Relaxed structures: Ni13In9 with Zn on 5 of 13 Ni sites and Pb on 3 of 9 In sites

The cell and atoms relaxed within their starting symmetry. The learned potential PET-MAD chose the sites of any additives.

The crystal (In6Ni8Pb3Zn5), relaxed in r2SCAN:
{"group": "Cm", "cell": {"a": 10.112, "b": 8.35, "c": 10.053, "beta": 118.54}, "sites": [["In", "2a", 0.0083, 0.5, 0.0198], ["In", "2a", 0.2098, 0.5, 0.6999], ["In", "4b", 0.0193, 0.2617, 0.781], ["In", "4b", 0.4787, 0.2503, 0.221], ["Ni", "2a", 0.095, 0.5, 0.4063], ["Ni", "2a", 0.4021, 0, 0.5863], ["Ni", "4b", 0.0067, 0.2713, 0.5064], ["Ni", "4b", 0.1614, 0.2358, 0.0697], ["Ni", "4b", 0.3344, 0.2584, 0.924], ["Pb", "2a", 0.1774, 0, 0.6533], ["Pb", "2a", 0.2762, 0, 0.2917], ["Pb", "2a", 0.3363, 0.5, 0.3592], ["Zn", "2a", 0.227, 0, 0.9635], ["Zn", "2a", 0.2727, 0.5, 0.0298], ["Zn", "2a", 0.4882, 0.5, 0.9748], ["Zn", "4b", 0.253, 0.2554, 0.5056]]}
